Relaxed structures: F-43m BeSe(110) on Pnma MoO3(100)

3 cells of BeSe(110) on 4 of MoO3(100), with [1-10] along [010]; the film is strained by +1.1% and +0.9% in the plane and −0.3% along its normal. The learned potential PET-MAD placed the film on the substrate, for up to three pairs of terminations. DFT then relaxed up to 6 Å on each side of the interface, with the rest of the substrate held and the rest of the film rigid, and the same atoms of each slab alone.

The strained slab of F-43m BeSe(110) alone (30 Be and 30 Se atoms), relaxed in r2SCAN+rVV10:
60
Lattice="3.6869 0 0 0 15.6058 0 0 0 30.24" pbc="T T F"
Se 0.93 1.631 6.852
Se 0.931 6.833 6.852
Se 0.931 12.035 6.852
Be 2.774 0.626 7.386
Be 2.775 5.828 7.386
Be 2.774 11.029 7.386
Be 0.931 2.865 8.707
Be 0.931 8.067 8.707
Be 0.931 13.269 8.707
Se 2.775 4.16 8.769
Se 2.774 9.362 8.77
Se 2.774 14.564 8.77
Be 2.775 0.275 10.597
Se 0.931 1.576 10.574
Be 2.775 5.477 10.597
Se 0.931 6.778 10.574
Be 2.775 10.679 10.597
Se 0.931 11.98 10.574
Be 0.93 2.87 12.394
Se 2.774 4.165 12.393
Be 0.93 8.072 12.394
Se 2.774 9.367 12.393
Be 0.93 13.274 12.394
Se 2.774 14.569 12.393
Be 2.773 0.269 14.212
Se 0.931 1.564 14.212
Be 2.773 5.471 14.212
Se 0.931 6.766 14.212
Be 2.773 10.673 14.212
Se 0.931 11.968 14.212
Be 0.93 2.87 16.03
Se 2.774 4.165 16.029
Be 0.93 8.072 16.03
Se 2.774 9.367 16.029
Be 0.93 13.274 16.03
Se 2.774 14.569 16.029
Be 2.773 0.269 17.848
Se 0.931 1.564 17.848
Be 2.773 5.471 17.848
Se 0.931 6.766 17.848
Be 2.773 10.673 17.848
Se 0.931 11.968 17.848
Be 0.932 2.877 19.642
Be 0.932 8.078 19.642
Be 0.932 13.28 19.642
Se 2.776 4.173 19.661
Se 2.776 9.375 19.661
Se 2.776 14.577 19.661
Be 2.776 0.262 21.522
Se 0.933 1.56 21.468
Be 2.776 5.465 21.522
Se 0.933 6.762 21.468
Be 2.776 10.666 21.522
Se 0.933 11.964 21.468
Be 0.931 3.246 22.841
Be 0.931 8.448 22.841
Be 0.931 13.65 22.841
Se 2.776 4.24 23.381
Se 2.776 9.442 23.381
Se 2.776 14.644 23.381
